Relaxed structures from a DFT study of these cases:
- HfCl4 adsorbed on a full inhibitor layer of bis(dimethylamino)dimethylsilane (bound by SiMe2(NMe2)2 + H* → SiC4H12N* + C2H7N; 2.0 per nm²) on β-Si3N4(0001) with 6.0 OH and 6.0 NH per nm²
- the reaction O-H* + HfCl4 → O-HfCl3* + HCl at a full inhibitor layer of bis(dimethylamino)dimethylsilane (bound by SiMe2(NMe2)2 + H* → SiC4H12N* + C2H7N; 2.0 per nm²) on β-Si3N4(0001) with 6.0 OH and 6.0 NH per nm²
- the reaction O-[C4H12NSi]* + HfCl4 → O-HfCl3* + [C4H12NSi]Cl at a full inhibitor layer of bis(dimethylamino)dimethylsilane (bound by SiMe2(NMe2)2 + H* → SiC4H12N* + C2H7N; 2.0 per nm²) on β-Si3N4(0001) with 6.0 OH and 6.0 NH per nm²
- HfCl4 adsorbed on a full inhibitor layer of bis(dimethylamino)dimethylsilane (bound by SiMe2(NMe2)2 + H* → SiC4H12N* + C2H7N; 2.0 per nm²), less one molecule per cell, on β-Si3N4(0001) with 6.0 OH and 6.0 NH per nm²
- the reaction O-H* + HfCl4 → O-HfCl3* + HCl at a full inhibitor layer of bis(dimethylamino)dimethylsilane (bound by SiMe2(NMe2)2 + H* → SiC4H12N* + C2H7N; 2.0 per nm²), less one molecule per cell, on β-Si3N4(0001) with 6.0 OH and 6.0 NH per nm²
- the reaction O-[C4H12NSi]* + HfCl4 → O-HfCl3* + [C4H12NSi]Cl at a full inhibitor layer of bis(dimethylamino)dimethylsilane (bound by SiMe2(NMe2)2 + H* → SiC4H12N* + C2H7N; 2.0 per nm²), less one molecule per cell, on β-Si3N4(0001) with 6.0 OH and 6.0 NH per nm²

They can include metastable forms and reference structures, such as a clean host or a free molecule. Learned potentials proposed many of the starting structures, and made any amorphous part.

A slab (C8Cl4H58HfN62O9Si47), relaxed in r2SCAN+rVV10 with the first 60 atoms held:
189
Lattice="13.1581 0 0 -6.5791 11.3953 0 0 0 27.5" pbc="T T F"
H 10.907 0.976 6
H 6.859 1.361 6
H 1.971 1.461 6
H 4.328 4.775 6
H 0.28 5.159 6
H 8.55 5.26 6
H -2.251 8.573 6
H 6.859 8.958 6
H 1.971 9.058 6
H 4.546 1.866 6.36
H -0.657 2.727 6.36
H 9.269 3.005 6.359
H -2.033 5.664 6.36
H 5.922 6.525 6.36
H 2.689 6.803 6.359
H 4.546 9.463 6.36
H -0.657 10.323 6.36
H -3.89 10.602 6.359
N 8.772 0 7.197
Si 10.487 0.212 7.197
Si 7.731 1.379 7.197
Si 1.52 2.207 7.197
N -0.203 2.392 7.197
N 4.609 2.426 7.197
N 8.752 2.779 7.197
N 2.193 3.798 7.197
Si 3.908 4.011 7.197
Si 1.152 5.177 7.197
Si 8.099 6.006 7.197
N -1.97 6.225 7.197
N 6.376 6.191 7.197
N 2.173 6.577 7.197
N -4.386 7.597 7.197
Si -2.672 7.809 7.197
Si 7.731 8.975 7.197
Si 1.52 9.804 7.197
N -0.203 9.989 7.197
N 4.609 10.023 7.197
N -4.406 10.375 7.197
N 4.386 0 8.649
N 10.985 1.02 8.649
N 1.97 1.372 8.649
N 6.783 1.406 8.649
Si 5.059 1.591 8.649
Si -1.152 2.42 8.649
Si 9.251 3.586 8.649
N -2.193 3.799 8.649
N 4.406 4.818 8.649
N 0.203 5.205 8.649
N 8.549 5.171 8.649
Si -1.52 5.389 8.649
Si 5.427 6.218 8.649
Si 2.672 7.384 8.649
N 4.386 7.597 8.649
N -2.173 8.617 8.649
N 1.97 8.969 8.649
N 6.782 9.003 8.649
Si 5.059 9.188 8.649
Si -1.152 10.017 8.649
Si -3.908 11.183 8.649
Si 10.492 0.201 10.098
Si 7.738 1.384 10.093
Si 1.506 2.213 10.092
N -0.219 2.389 10.096
N 4.619 2.414 10.1
N 8.748 2.793 10.1
N 2.193 3.801 10.107
Si 3.91 4.003 10.099
Si 1.156 5.186 10.103
Si 8.093 6.014 10.101
N -1.954 6.213 10.101
N 6.366 6.199 10.093
N 2.182 6.589 10.099
N -4.379 7.607 10.12
Si -2.662 7.791 10.102
Si 7.736 8.989 10.107
Si 1.511 9.806 10.092
N -0.22 9.998 10.107
N 4.612 10.007 10.1
N -4.392 10.39 10.104
N 2.192 11.389 10.109
N 10.961 1.015 11.544
N 1.973 1.394 11.537
N 6.785 1.355 11.538
N 4.416 4.802 11.548
N 8.558 5.203 11.548
N 1.924 8.957 11.546
Si -1.209 10.015 11.52
Si 5.073 1.591 11.56
Si -1.168 2.404 11.56
Si 9.242 3.616 11.558
N 10.963 3.793 11.631
N 0.223 5.226 11.558
Si -1.5 5.371 11.564
Si 5.423 6.211 11.557
Si 2.67 7.388 11.561
N -2.148 8.587 11.571
N 6.8 9.029 11.562
Si 5.08 9.188 11.569
Si -3.937 11.207 11.572
N 4.374 0.003 11.667
N 4.381 7.598 11.652
N -0.146 2.4 12.919
N 8.708 2.751 12.924
N -2.023 6.226 12.944
N 6.437 6.252 12.914
N 4.53 10.066 12.928
Si 10.47 0.251 13.013
Si 7.73 1.386 12.999
Si 1.536 2.239 12.993
N 4.586 2.437 12.981
Si 3.918 4.022 13.012
Si 1.145 5.145 13.03
Si 8.113 6.019 13.019
N 2.166 6.543 12.984
Si -2.689 7.785 13.031
Si 7.714 8.966 13.046
Si 1.637 9.812 13.007
N -0.182 10.005 13.033
N -4.418 10.345 12.979
N 8.753 0.01 13.117
N 2.219 3.808 13.094
N -4.384 7.611 13.145
H 4.084 1.817 13.622
H 2.954 6.436 13.623
H -0.603 9.252 13.61
H -0.41 10.839 13.602
H -2.231 5.638 13.747
H 5.987 6.628 13.738
H -3.69 10.36 13.696
H -0.607 2.708 13.767
H 8.977 3.195 13.796
H 4.442 9.495 13.761
H 5.981 1.89 14.207
H 1.891 8.001 14.2
O 10.953 1.06 14.318
O 6.75 1.299 14.303
O 2.079 1.486 14.331
O 4.419 4.887 14.285
O 8.505 5.144 14.338
O -2.092 8.582 14.315
O 2.009 8.962 14.333
H 1.897 0.539 14.385
O 0.276 5.033 14.395
O 6.773 8.946 14.38
H -0.328 5.71 14.728
H 6.386 9.771 14.737
H 7.71 4.956 14.9
Si 4.694 4.886 15.919
H 4.265 7.322 15.883
Cl -2.401 11.096 15.859
Si 11.07 0.853 15.957
H -0.602 2.857 16.135
H 0.721 0.921 16.222
N 6.422 4.9 16.246
H 6.7 7.003 16.217
H 2.446 10.838 16.174
H 4.273 2.445 16.27
Cl -1.923 6.278 16.34
Hf -2.066 8.711 16.296
N 5.654 10.986 16.297
H 8.669 1.15 16.353
H 10.866 3.26 16.389
H 2.817 3.413 16.418
H 2.826 6.409 16.352
H 6.626 2.801 16.465
C 3.912 6.475 16.478
H -5.43 10.621 16.498
C 9.398 0.375 16.604
C 11.63 2.504 16.595
C 0.416 0.005 16.725
C 3.885 3.392 16.65
H 4.24 9.476 16.727
H 8.089 3.738 16.789
C 6.993 6.135 16.81
H 8.084 6.079 16.783
C 7 3.723 16.908
H 5.936 9.007 16.94
C 5.217 9.821 17.066
Cl 0.073 9.019 17.183
H 4.108 6.71 17.526
H 9.404 0.26 17.691
H -1.368 2.488 17.676
H 3.997 3.373 17.737
H 0.46 0.179 17.81
Cl -3.906 8.661 17.771
H 6.692 6.302 17.852
H 6.787 3.704 17.985
H 5.151 10.035 18.143

A slab (C8H58N62O9Si47), relaxed in r2SCAN+rVV10 with the first 60 atoms held:
184
Lattice="13.1581 0 0 -6.5791 11.3953 0 0 0 25" pbc="T T F"
H 10.907 0.976 6
H 6.859 1.361 6
H 1.971 1.461 6
H 4.328 4.775 6
H 0.28 5.159 6
H 8.55 5.26 6
H -2.251 8.573 6
H 6.859 8.958 6
H 1.971 9.058 6
H 4.546 1.866 6.36
H -0.657 2.727 6.36
H 9.269 3.005 6.359
H -2.033 5.664 6.36
H 5.922 6.525 6.36
H 2.689 6.803 6.359
H 4.546 9.463 6.36
H -0.657 10.323 6.36
H -3.89 10.602 6.359
N 8.772 0 7.197
Si 10.487 0.212 7.197
Si 7.731 1.379 7.197
Si 1.52 2.207 7.197
N -0.203 2.392 7.197
N 4.609 2.426 7.197
N 8.752 2.779 7.197
N 2.193 3.798 7.197
Si 3.908 4.011 7.197
Si 1.152 5.177 7.197
Si 8.099 6.006 7.197
N -1.97 6.225 7.197
N 6.376 6.191 7.197
N 2.173 6.577 7.197
N -4.386 7.597 7.197
Si -2.672 7.809 7.197
Si 7.731 8.975 7.197
Si 1.52 9.804 7.197
N -0.203 9.989 7.197
N 4.609 10.023 7.197
N -4.406 10.375 7.197
N 4.386 0 8.649
N 10.985 1.02 8.649
N 1.97 1.372 8.649
N 6.783 1.406 8.649
Si 5.059 1.591 8.649
Si -1.152 2.42 8.649
Si 9.251 3.586 8.649
N -2.193 3.799 8.649
N 4.406 4.818 8.649
N 0.203 5.205 8.649
N 8.549 5.171 8.649
Si -1.52 5.389 8.649
Si 5.427 6.218 8.649
Si 2.672 7.384 8.649
N 4.386 7.597 8.649
N -2.173 8.617 8.649
N 1.97 8.969 8.649
N 6.782 9.003 8.649
Si 5.059 9.188 8.649
Si -1.152 10.017 8.649
Si -3.908 11.183 8.649
Si 10.49 0.2 10.1
Si 7.738 1.385 10.095
Si 1.504 2.209 10.095
N -0.221 2.393 10.099
N 4.614 2.411 10.101
N 8.756 2.792 10.098
N 2.191 3.8 10.124
Si 3.91 3.999 10.101
Si 1.159 5.191 10.1
Si 8.093 6.013 10.098
N -1.958 6.21 10.101
N 6.363 6.19 10.096
N 2.189 6.588 10.098
N -4.383 7.603 10.112
Si -2.663 7.795 10.097
Si 7.739 8.988 10.1
Si 1.504 9.803 10.098
N -0.222 9.99 10.099
N 4.617 10.009 10.099
N -4.394 10.389 10.1
N 2.191 11.391 10.12
N 10.967 1.012 11.549
N 1.965 1.383 11.542
N 6.792 1.391 11.54
N 8.561 5.2 11.548
Si 5.079 1.576 11.554
Si -1.173 2.408 11.56
Si 9.24 3.609 11.557
N -2.196 3.803 11.647
N 4.411 4.798 11.558
N 0.225 5.234 11.557
Si -1.499 5.381 11.564
Si 5.421 6.209 11.557
Si 2.672 7.402 11.558
N -2.157 8.586 11.552
N 1.934 8.964 11.551
N 6.801 9.026 11.553
Si 5.081 9.193 11.567
Si -1.162 9.998 11.562
Si -3.917 11.198 11.561
N 4.388 7.6 11.657
N -2.196 11.388 11.665
N -0.147 2.428 12.917
N 8.721 2.731 12.919
N 6.435 6.228 12.921
N 4.56 10.068 12.94
Si 10.464 0.24 13.015
Si 7.732 1.362 13.006
Si 1.529 2.22 13.001
N 4.576 2.428 12.976
Si 3.914 4.015 13.016
Si 1.157 5.144 13.021
Si 8.114 6.019 13.009
N -2.009 6.236 12.979
N 2.192 6.522 12.965
Si -2.688 7.816 13.016
Si 7.719 8.954 13.026
Si 1.539 9.809 13.016
N -0.17 10.012 12.974
N -4.405 10.335 12.978
N -4.379 7.604 13.134
N 2.212 3.792 13.161
N 2.181 11.39 13.156
H 4.062 1.803 13.598
H 2.967 6.45 13.621
H -3.617 10.215 13.616
H -0.467 10.744 13.619
H -2.437 5.605 13.653
H 5.994 6.65 13.727
H 4.289 9.452 13.699
H -0.6 2.774 13.753
H 9.083 3.1 13.79
H 5.993 1.97 14.129
H 1.87 0.41 14.155
H -0.522 5.797 14.244
H 1.853 8.011 14.209
H -1.305 9.015 14.203
O 10.969 1.071 14.311
O 2.026 1.363 14.309
O 6.744 1.371 14.316
O 4.425 4.858 14.313
O 8.556 5.167 14.339
O -2.214 8.684 14.319
O 2.026 8.961 14.33
O 0.21 5.167 14.352
O 6.786 8.927 14.362
H 6.313 9.738 14.632
H 7.772 4.9 14.874
Si 11.295 0.925 15.913
H 0.222 2.296 15.924
Si 4.714 4.631 15.92
H 6.303 7.019 15.872
H 4.948 2.135 16.046
H 3.745 9.665 16.005
H 3.266 2.662 16.107
H -1.22 3.29 16.127
N 5.519 10.801 16.224
N 6.413 4.938 16.251
H 8.958 0.257 16.406
C -0.76 2.336 16.4
C 4.279 2.903 16.439
H 3.76 6.881 16.362
H 5.194 8.738 16.414
H 7.837 6.471 16.516
H 9.201 1.982 16.621
H 2.575 5.601 16.605
C 6.755 6.325 16.582
C 4.663 9.677 16.596
H 0.85 0.19 16.651
C 9.657 1.004 16.79
H 6.954 2.98 16.824
C 3.622 5.875 16.767
H 7.292 9.83 16.786
C 6.774 10.776 16.971
C 7.126 4.01 17.132
H 8.201 4.207 17.068
H -0.604 2.347 17.482
H 4.302 2.822 17.529
H 6.43 6.608 17.594
H 4.381 9.698 17.659
H 3.793 5.926 17.845
H 9.753 0.861 17.87
H 6.616 10.865 18.057
H 6.836 4.118 18.187

A slab (C8H58N62O9Si47), relaxed in r2SCAN+rVV10 with the first 60 atoms held:
184
Lattice="13.1581 0 0 -6.5791 11.3953 0 0 0 25" pbc="T T F"
H 10.907 0.976 6
H 6.859 1.361 6
H 1.971 1.461 6
H 4.328 4.775 6
H 0.28 5.159 6
H 8.55 5.26 6
H -2.251 8.573 6
H 6.859 8.958 6
H 1.971 9.058 6
H 4.546 1.866 6.36
H -0.657 2.727 6.36
H 9.269 3.005 6.359
H -2.033 5.664 6.36
H 5.922 6.525 6.36
H 2.689 6.803 6.359
H 4.546 9.463 6.36
H -0.657 10.323 6.36
H -3.89 10.602 6.359
N 8.772 0 7.197
Si 10.487 0.212 7.197
Si 7.731 1.379 7.197
Si 1.52 2.207 7.197
N -0.203 2.392 7.197
N 4.609 2.426 7.197
N 8.752 2.779 7.197
N 2.193 3.798 7.197
Si 3.908 4.011 7.197
Si 1.152 5.177 7.197
Si 8.099 6.006 7.197
N -1.97 6.225 7.197
N 6.376 6.191 7.197
N 2.173 6.577 7.197
N -4.386 7.597 7.197
Si -2.672 7.809 7.197
Si 7.731 8.975 7.197
Si 1.52 9.804 7.197
N -0.203 9.989 7.197
N 4.609 10.023 7.197
N -4.406 10.375 7.197
N 4.386 0 8.649
N 10.985 1.02 8.649
N 1.97 1.372 8.649
N 6.783 1.406 8.649
Si 5.059 1.591 8.649
Si -1.152 2.42 8.649
Si 9.251 3.586 8.649
N -2.193 3.799 8.649
N 4.406 4.818 8.649
N 0.203 5.205 8.649
N 8.549 5.171 8.649
Si -1.52 5.389 8.649
Si 5.427 6.218 8.649
Si 2.672 7.384 8.649
N 4.386 7.597 8.649
N -2.173 8.617 8.649
N 1.97 8.969 8.649
N 6.782 9.003 8.649
Si 5.059 9.188 8.649
Si -1.152 10.017 8.649
Si -3.908 11.183 8.649
Si 10.491 0.198 10.104
Si 7.74 1.39 10.096
Si 1.508 2.209 10.095
N -0.22 2.387 10.102
N 4.619 2.415 10.102
N 8.763 2.791 10.097
N 2.191 3.799 10.116
Si 3.91 4.001 10.103
Si 1.159 5.187 10.098
Si 8.089 6.01 10.096
N -1.963 6.206 10.101
N 6.361 6.193 10.098
N 2.185 6.587 10.095
N -4.385 7.601 10.121
Si -2.664 7.793 10.099
Si 7.739 8.99 10.101
Si 1.504 9.806 10.095
N -0.221 9.996 10.098
N 4.614 10.005 10.105
N -4.391 10.388 10.098
N 2.191 11.394 10.12
N 1.979 1.387 11.536
N 6.799 1.425 11.548
N 0.219 5.222 11.549
N 8.557 5.187 11.538
N -2.157 8.591 11.549
N 1.938 8.966 11.543
N 10.976 0.994 11.564
Si 5.079 1.595 11.567
Si -1.159 2.392 11.572
Si 9.249 3.607 11.556
N 4.402 4.801 11.557
Si -1.501 5.375 11.564
Si 5.422 6.2 11.565
Si 2.667 7.396 11.554
N 6.801 9.03 11.555
Si 5.081 9.179 11.569
Si -1.167 10.005 11.558
Si -3.909 11.202 11.559
N 4.39 0.006 11.666
N 10.968 3.788 11.664
N 4.385 7.593 11.663
N -0.136 2.375 12.931
N 6.449 6.201 12.92
Si 10.473 0.218 13.029
Si 7.735 1.352 13.006
Si 1.547 2.214 13.002
N 4.587 2.454 12.988
N 8.751 2.731 12.956
Si 3.905 4.033 13.031
Si 1.144 5.137 13.017
Si 8.128 6.021 13.005
N -2.002 6.239 12.972
N 2.175 6.523 12.959
Si -2.676 7.819 13.019
Si 7.733 8.95 13.025
Si 1.526 9.804 13.004
N -0.174 10.02 12.966
N 4.566 10.032 12.984
N -4.392 10.328 12.962
N 2.202 3.792 13.145
N 2.186 11.38 13.148
N -4.37 7.601 13.156
H 4.095 1.826 13.625
H 9.51 2.683 13.632
H -2.471 5.617 13.631
H 2.962 6.431 13.598
H 4.091 9.399 13.628
H -3.618 10.235 13.619
H -0.474 10.742 13.62
H -0.601 2.621 13.796
H 5.992 6.516 13.766
H 1.844 7.986 14.145
H 1.886 0.433 14.212
H 6.038 1.974 14.229
H -0.551 5.783 14.222
H -1.292 9.003 14.224
H 6.029 9.589 14.209
O 10.935 1.081 14.321
O 6.762 1.329 14.323
O 2.088 1.381 14.307
H 8.381 4.261 14.277
O 4.368 4.921 14.302
O 0.19 5.165 14.34
O 8.646 5.193 14.319
O -2.205 8.682 14.323
O 2.016 8.935 14.299
O 6.771 8.974 14.343
H 5.348 7.43 15.724
H 3.586 7.446 15.811
Si 10.829 1.043 15.994
H 8.678 2.216 15.966
H 0.619 2.711 16.021
H 9.99 3.397 16.008
Si 4.392 5.121 15.959
H 1.942 4.897 16.192
C 4.484 6.963 16.207
H 4.182 9.946 16.157
H 2.575 10.645 16.151
H 2.723 3.336 16.323
H 0.989 0.249 16.408
C 9.66 2.431 16.4
H -0.923 3.413 16.524
C 3.591 10.788 16.524
C 2.817 4.387 16.604
N 12.344 1.317 16.721
H 4.822 2.465 16.718
C -0.197 2.63 16.747
N 5.737 4.362 16.687
H 6.583 2.431 16.781
H 7.831 4.579 16.816
H 6.934 6.09 16.805
H 6.218 10.679 17.021
C 0.117 0.261 17.073
C 5.697 2.978 17.121
C 6.915 5.062 17.166
H 4.536 7.21 17.271
H 9.527 2.543 17.478
H 3.568 10.721 17.614
H 0.225 2.839 17.739
H 2.77 4.449 17.694
H 0.486 0.403 18.097
H 5.656 2.899 18.217
H 6.944 5.083 18.265

A slab (C8H58N62O9Si47), relaxed in r2SCAN+rVV10 with the first 60 atoms held:
184
Lattice="13.1581 0 0 -6.5791 11.3953 0 0 0 25" pbc="T T F"
H 10.907 0.976 6
H 6.859 1.361 6
H 1.971 1.461 6
H 4.328 4.775 6
H 0.28 5.159 6
H 8.55 5.26 6
H -2.251 8.573 6
H 6.859 8.958 6
H 1.971 9.058 6
H 4.546 1.866 6.36
H -0.657 2.727 6.36
H 9.269 3.005 6.359
H -2.033 5.664 6.36
H 5.922 6.525 6.36
H 2.689 6.803 6.359
H 4.546 9.463 6.36
H -0.657 10.323 6.36
H -3.89 10.602 6.359
N 8.772 0 7.197
Si 10.487 0.212 7.197
Si 7.731 1.379 7.197
Si 1.52 2.207 7.197
N -0.203 2.392 7.197
N 4.609 2.426 7.197
N 8.752 2.779 7.197
N 2.193 3.798 7.197
Si 3.908 4.011 7.197
Si 1.152 5.177 7.197
Si 8.099 6.006 7.197
N -1.97 6.225 7.197
N 6.376 6.191 7.197
N 2.173 6.577 7.197
N -4.386 7.597 7.197
Si -2.672 7.809 7.197
Si 7.731 8.975 7.197
Si 1.52 9.804 7.197
N -0.203 9.989 7.197
N 4.609 10.023 7.197
N -4.406 10.375 7.197
N 4.386 0 8.649
N 10.985 1.02 8.649
N 1.97 1.372 8.649
N 6.783 1.406 8.649
Si 5.059 1.591 8.649
Si -1.152 2.42 8.649
Si 9.251 3.586 8.649
N -2.193 3.799 8.649
N 4.406 4.818 8.649
N 0.203 5.205 8.649
N 8.549 5.171 8.649
Si -1.52 5.389 8.649
Si 5.427 6.218 8.649
Si 2.672 7.384 8.649
N 4.386 7.597 8.649
N -2.173 8.617 8.649
N 1.97 8.969 8.649
N 6.782 9.003 8.649
Si 5.059 9.188 8.649
Si -1.152 10.017 8.649
Si -3.908 11.183 8.649
Si 10.488 0.198 10.098
Si 7.738 1.39 10.097
Si 1.507 2.21 10.095
N -0.219 2.389 10.097
N 4.614 2.413 10.102
N 8.763 2.79 10.096
N 2.19 3.8 10.12
Si 3.91 4.001 10.103
Si 1.159 5.191 10.098
Si 8.088 6.01 10.094
N -1.96 6.208 10.101
N 6.361 6.19 10.098
N 2.186 6.589 10.097
N -4.383 7.599 10.115
Si -2.663 7.795 10.098
Si 7.74 8.985 10.102
Si 1.503 9.804 10.097
N -0.222 9.997 10.099
N 4.617 10.007 10.102
N -4.392 10.387 10.101
N 2.188 11.393 10.119
N 10.966 1.009 11.549
N 1.969 1.383 11.54
N 6.795 1.434 11.55
N 8.558 5.186 11.533
N -2.159 8.594 11.549
N 1.938 8.967 11.548
Si 5.074 1.593 11.568
Si -1.162 2.399 11.56
Si 9.252 3.609 11.55
N 4.401 4.799 11.56
N 0.221 5.228 11.551
Si -1.499 5.382 11.565
Si 5.423 6.199 11.566
Si 2.67 7.4 11.558
N 6.804 9.015 11.554
Si 5.084 9.18 11.566
Si -1.163 10.005 11.562
Si -3.915 11.198 11.563
N 4.386 0.002 11.672
N -2.189 3.795 11.66
N 4.388 7.592 11.661
N -0.143 2.401 12.922
N 6.451 6.187 12.921
N 4.569 10.056 12.942
Si 10.473 0.216 13.006
Si 7.734 1.362 13.008
Si 1.537 2.217 13.001
N 4.577 2.45 12.992
N 8.758 2.741 12.963
Si 3.901 4.034 13.032
Si 1.147 5.144 13.018
Si 8.132 6.018 13.001
N -1.999 6.243 12.976
N 2.173 6.529 12.962
Si -2.682 7.821 13.017
Si 7.716 8.947 13.034
Si 1.541 9.812 13.01
N -0.166 10.019 12.969
N -4.41 10.333 12.978
N 8.766 0 13.141
N -4.374 7.599 13.142
N 2.2 3.793 13.157
H 4.075 1.827 13.625
H 9.542 2.647 13.606
H -2.479 5.622 13.628
H 2.946 6.455 13.619
H -3.625 10.218 13.62
H -0.465 10.743 13.622
H -0.583 2.788 13.748
H 4.318 9.441 13.709
H 5.991 6.474 13.776
H 1.881 0.407 14.15
H 6.004 1.955 14.19
H 8.463 4.225 14.172
H -0.553 5.769 14.23
H 1.848 8.03 14.233
H -1.307 9.018 14.218
O 10.935 1.08 14.302
O 6.755 1.345 14.318
O 2.043 1.359 14.306
O 4.377 4.921 14.303
O 0.192 5.153 14.344
O 8.659 5.171 14.3
O -2.219 8.696 14.319
O 2.03 8.98 14.333
O 6.784 8.914 14.366
H 6.328 9.729 14.655
Si 11.246 0.898 15.914
H 0.066 2.403 15.892
Si 4.313 4.987 15.971
H 2.037 6.018 15.998
H 3.319 7.233 15.977
H 6.265 6.503 16.052
H 3.826 9.585 16.052
H 4.538 1.528 16.247
H -1.429 3.289 16.182
H 6.797 4.844 16.181
N 5.547 10.808 16.192
H 8.938 0.099 16.379
C -0.893 2.364 16.411
C 3.027 6.264 16.391
H 5.327 8.73 16.441
H 5.847 2.69 16.524
C 6.01 5.533 16.491
H 0.843 0.313 16.551
H 9.092 1.831 16.628
H 2.234 2.229 16.598
C 4.759 9.649 16.617
N 3.907 3.496 16.695
H 7.404 9.947 16.688
C 9.599 0.873 16.776
C 4.844 2.401 16.842
H 1.855 3.926 16.891
C 6.832 10.858 16.894
C 2.568 3.133 17.118
H -0.686 2.363 17.484
H 2.935 6.388 17.472
H 6.063 5.64 17.577
H 4.505 9.688 17.686
H 9.7 0.715 17.853
H 4.909 2.073 17.888
H 6.707 10.938 17.984
H 2.536 2.94 18.199

A slab (C8Cl3H57HfN62O9Si47), relaxed in r2SCAN+rVV10 with the first 60 atoms held:
187
Lattice="13.1581 0 0 -6.5791 11.3953 0 0 0 27.5" pbc="T T F"
H 10.907 0.976 6
H 6.859 1.361 6
H 1.971 1.461 6
H 4.328 4.775 6
H 0.28 5.159 6
H 8.55 5.26 6
H -2.251 8.573 6
H 6.859 8.958 6
H 1.971 9.058 6
H 4.546 1.866 6.36
H -0.657 2.727 6.36
H 9.269 3.005 6.359
H -2.033 5.664 6.36
H 5.922 6.525 6.36
H 2.689 6.803 6.359
H 4.546 9.463 6.36
H -0.657 10.323 6.36
H -3.89 10.602 6.359
N 8.772 0 7.197
Si 10.487 0.212 7.197
Si 7.731 1.379 7.197
Si 1.52 2.207 7.197
N -0.203 2.392 7.197
N 4.609 2.426 7.197
N 8.752 2.779 7.197
N 2.193 3.798 7.197
Si 3.908 4.011 7.197
Si 1.152 5.177 7.197
Si 8.099 6.006 7.197
N -1.97 6.225 7.197
N 6.376 6.191 7.197
N 2.173 6.577 7.197
N -4.386 7.597 7.197
Si -2.672 7.809 7.197
Si 7.731 8.975 7.197
Si 1.52 9.804 7.197
N -0.203 9.989 7.197
N 4.609 10.023 7.197
N -4.406 10.375 7.197
N 4.386 0 8.649
N 10.985 1.02 8.649
N 1.97 1.372 8.649
N 6.783 1.406 8.649
Si 5.059 1.591 8.649
Si -1.152 2.42 8.649
Si 9.251 3.586 8.649
N -2.193 3.799 8.649
N 4.406 4.818 8.649
N 0.203 5.205 8.649
N 8.549 5.171 8.649
Si -1.52 5.389 8.649
Si 5.427 6.218 8.649
Si 2.672 7.384 8.649
N 4.386 7.597 8.649
N -2.173 8.617 8.649
N 1.97 8.969 8.649
N 6.782 9.003 8.649
Si 5.059 9.188 8.649
Si -1.152 10.017 8.649
Si -3.908 11.183 8.649
N 8.769 -0.001 10.119
Si 10.489 0.199 10.101
Si 7.738 1.39 10.097
Si 1.509 2.21 10.094
N -0.218 2.389 10.097
N 4.617 2.412 10.104
N 8.765 2.789 10.096
N 2.192 3.799 10.116
Si 3.912 4 10.103
Si 1.161 5.188 10.095
Si 8.088 6.007 10.095
N -1.96 6.211 10.104
N 6.361 6.192 10.099
N 2.186 6.587 10.094
N -4.386 7.598 10.12
Si -2.667 7.797 10.099
Si 7.737 8.986 10.1
Si 1.506 9.805 10.094
N -0.222 9.99 10.098
N 4.618 10.007 10.104
N -4.391 10.384 10.098
N 1.979 1.382 11.533
N 6.799 1.427 11.548
N 0.22 5.221 11.543
N 8.559 5.182 11.536
N 1.959 8.972 11.535
N 10.973 1.003 11.554
Si 5.08 1.592 11.572
Si -1.157 2.394 11.564
Si 9.251 3.6 11.555
N 4.401 4.803 11.556
Si -1.497 5.377 11.563
Si 5.421 6.202 11.566
Si 2.668 7.398 11.555
N -2.171 8.601 11.559
N 6.799 9.019 11.554
Si 5.078 9.185 11.574
Si -1.155 10.006 11.566
Si -3.909 11.199 11.555
N 4.389 0.001 11.674
N -2.188 3.792 11.665
N 4.386 7.595 11.668
N -0.13 2.385 12.918
N 6.447 6.192 12.922
N -0.143 10.003 12.934
Si 10.479 0.23 13.025
Si 7.728 1.345 13.013
Si 1.549 2.209 12.998
N 4.592 2.46 12.99
N 8.752 2.73 12.961
Si 3.907 4.037 13.031
Si 1.148 5.127 13.006
Si 8.125 6.007 13.002
N -1.994 6.243 12.981
N 2.166 6.519 12.955
Si -2.683 7.811 13.003
Si 7.719 8.939 13.023
Si 1.543 9.805 13.001
N 4.583 10.056 12.978
N -4.412 10.324 12.958
N 2.208 3.785 13.145
N -4.376 7.59 13.148
N 2.197 11.385 13.155
H 4.118 1.839 13.648
H 9.534 2.634 13.607
H -2.476 5.618 13.628
H 2.945 6.432 13.605
H -3.655 10.277 13.636
H 4.17 9.43 13.667
H -0.525 10.521 13.719
H -0.574 2.732 13.759
H 5.988 6.474 13.778
H 1.867 7.987 14.144
H 1.829 0.423 14.21
H 6.031 1.987 14.219
H 8.467 4.217 14.185
H -0.549 5.73 14.248
O 10.932 1.139 14.29
O 6.758 1.348 14.324
O 2.059 1.363 14.307
O 4.36 4.947 14.294
O 0.189 5.105 14.325
O 8.653 5.166 14.307
O 2.054 8.934 14.287
O -2.212 8.635 14.356
O 6.794 8.936 14.368
H 6.131 9.643 14.395
Si 11.105 1.096 15.944
H 0.228 2.093 15.932
H -1.019 3.335 16.021
Si 4.338 5.007 15.965
H 6.799 5.445 16.048
H 1.894 5.541 16.035
H 5.876 6.938 16.025
H 2.889 6.997 16.085
H 8.628 0.995 16.223
Hf -1.828 8.678 16.214
H 3.087 10.095 16.208
H 4.392 8.918 16.329
C -0.741 2.337 16.373
H 9.239 2.639 16.39
C 5.89 5.919 16.427
C 2.816 5.965 16.441
N 5.012 10.926 16.456
C 9.447 1.59 16.632
Cl -0.093 10.165 16.576
H 5.494 1.704 16.684
H 3.034 1.774 16.747
H 6.402 3.212 16.692
H 2.211 3.328 16.742
N 4.309 3.45 16.668
C 4.032 9.884 16.708
H 6.646 9.667 16.823
H -6.124 11.384 16.823
Cl -1.328 6.523 16.901
C 5.501 2.729 17.071
C 3.089 2.804 17.117
C 6.278 10.655 17.113
Cl -3.702 9.495 17.292
H -0.607 2.403 17.456
H 2.709 6.009 17.528
H 5.981 6.001 17.513
H 9.426 1.498 17.72
H 3.834 9.758 17.782
H 5.584 2.666 18.165
H 3.033 2.774 18.214
H 6.189 10.67 18.21
